Relaxed structures: Ba4H4At3Cl

In Ba4H4At3Cl, every Cl atom was replaced by Br or I. Each began in the structure of Ba4H4At3Cl, and the atoms and the lattice relaxed within its symmetry.

Ba4H4At3Cl (I4mm), relaxed in optB86b-vdW (VASP):
{"group": "I4mm", "cell": {"a": 6.572, "c": 15.873}, "sites": [["At", "2a", 0, 0, 0.5734], ["At", "4b", 0, 0.5, 0.4243], ["Ba", "2a", 0, 0, 0.3231], ["Ba", "2a", 0, 0, 0.8315], ["Ba", "4b", 0, 0.5, 0.1606], ["Cl", "2a", 0, 0, 0.1114], ["H", "8c", 0.2441, 0.2441, 0.7477]]}

Ba4H4At3Cl (I4mm), relaxed in r2SCAN+SOC (our DFT code):
{"group": "I4mm", "cell": {"a": 6.608, "c": 16.545}, "sites": [["At", "2a", 0, 0, 0.5743], ["At", "4b", 0, 0.5, 0.4235], ["Ba", "2a", 0, 0, 0.3207], ["Ba", "2a", 0, 0, 0.8286], ["Ba", "4b", 0, 0.5, 0.1612], ["Cl", "2a", 0, 0, 0.1181], ["H", "8c", 0.2435, 0.2435, 0.7472]]}

Ba4H4At3Cl (I4mm), relaxed in optB88-vdW (CP2K):
{"group": "I4mm", "cell": {"a": 6.636, "c": 16.413}, "sites": [["At", "2a", 0, 0, 0.5732], ["At", "4b", 0, 0.5, 0.4252], ["Ba", "2a", 0, 0, 0.3226], ["Ba", "2a", 0, 0, 0.8306], ["Ba", "4b", 0, 0.5, 0.1601], ["Cl", "2a", 0, 0, 0.1128], ["H", "8c", 0.2444, 0.2444, 0.7475]]}

Ba4H4At3Br (I4mm), relaxed in PBEsol (our DFT code):
{"group": "I4mm", "cell": {"a": 6.589, "c": 15.533}, "sites": [["At", "2a", 0, 0, 0.5758], ["At", "4b", 0, 0.5, 0.4224], ["Ba", "2a", 0, 0, 0.3261], ["Ba", "2a", 0, 0, 0.8322], ["Ba", "4b", 0, 0.5, 0.1628], ["Br", "2a", 0, 0, 0.1011], ["H", "8c", 0.2456, 0.2456, 0.7486]]}

Ba4H4At3Br (I4mm), relaxed in optB86b-vdW (VASP):
{"group": "I4mm", "cell": {"a": 6.629, "c": 15.668}, "sites": [["At", "2a", 0, 0, 0.5753], ["At", "4b", 0, 0.5, 0.4238], ["Ba", "2a", 0, 0, 0.327], ["Ba", "2a", 0, 0, 0.8333], ["Ba", "4b", 0, 0.5, 0.1626], ["Br", "2a", 0, 0, 0.0966], ["H", "8c", 0.2463, 0.2463, 0.7488]]}

Ba4H4At3Br (I4mm), relaxed in r2SCAN+SOC (our DFT code):
{"group": "I4mm", "cell": {"a": 6.671, "c": 16.278}, "sites": [["At", "2a", 0, 0, 0.5762], ["At", "4b", 0, 0.5, 0.4234], ["Ba", "2a", 0, 0, 0.3246], ["Ba", "2a", 0, 0, 0.8301], ["Ba", "4b", 0, 0.5, 0.1629], ["Br", "2a", 0, 0, 0.1034], ["H", "8c", 0.2459, 0.2459, 0.7483]]}

Ba4H4At3I (I4mm), relaxed in PBEsol (our DFT code):
{"group": "I4mm", "cell": {"a": 6.663, "c": 15.425}, "sites": [["At", "2a", 0, 0, 0.5785], ["At", "4b", 0, 0.5, 0.4209], ["Ba", "2a", 0, 0, 0.3302], ["Ba", "2a", 0, 0, 0.833], ["Ba", "4b", 0, 0.5, 0.1667], ["H", "8c", 0.2488, 0.2488, 0.7496], ["I", "2a", 0, 0, 0.0845]]}

Ba4H4At3I (I4mm), relaxed in optB86b-vdW (VASP):
{"group": "I4mm", "cell": {"a": 6.698, "c": 15.65}, "sites": [["At", "2a", 0, 0, 0.5777], ["At", "4b", 0, 0.5, 0.422], ["Ba", "2a", 0, 0, 0.3307], ["Ba", "2a", 0, 0, 0.8334], ["Ba", "4b", 0, 0.5, 0.1664], ["H", "8c", 0.249, 0.249, 0.7497], ["I", "2a", 0, 0, 0.0827]]}

Ba4H4At3I (I4mm), relaxed in r2SCAN+SOC (our DFT code):
{"group": "I4mm", "cell": {"a": 6.756, "c": 16.146}, "sites": [["At", "2a", 0, 0, 0.5788], ["At", "4b", 0, 0.5, 0.4211], ["Ba", "2a", 0, 0, 0.3292], ["Ba", "2a", 0, 0, 0.8316], ["Ba", "4b", 0, 0.5, 0.1671], ["H", "8c", 0.2488, 0.2488, 0.7496], ["I", "2a", 0, 0, 0.0857]]}

Ba4H4At3I (I4mm), relaxed in optB88-vdW (CP2K):
{"group": "I4mm", "cell": {"a": 6.767, "c": 16.183}, "sites": [["At", "2a", 0, 0, 0.5774], ["At", "4b", 0, 0.5, 0.4225], ["Ba", "2a", 0, 0, 0.3299], ["Ba", "2a", 0, 0, 0.8331], ["Ba", "4b", 0, 0.5, 0.1663], ["H", "8c", 0.2488, 0.2488, 0.7497], ["I", "2a", 0, 0, 0.0833]]}
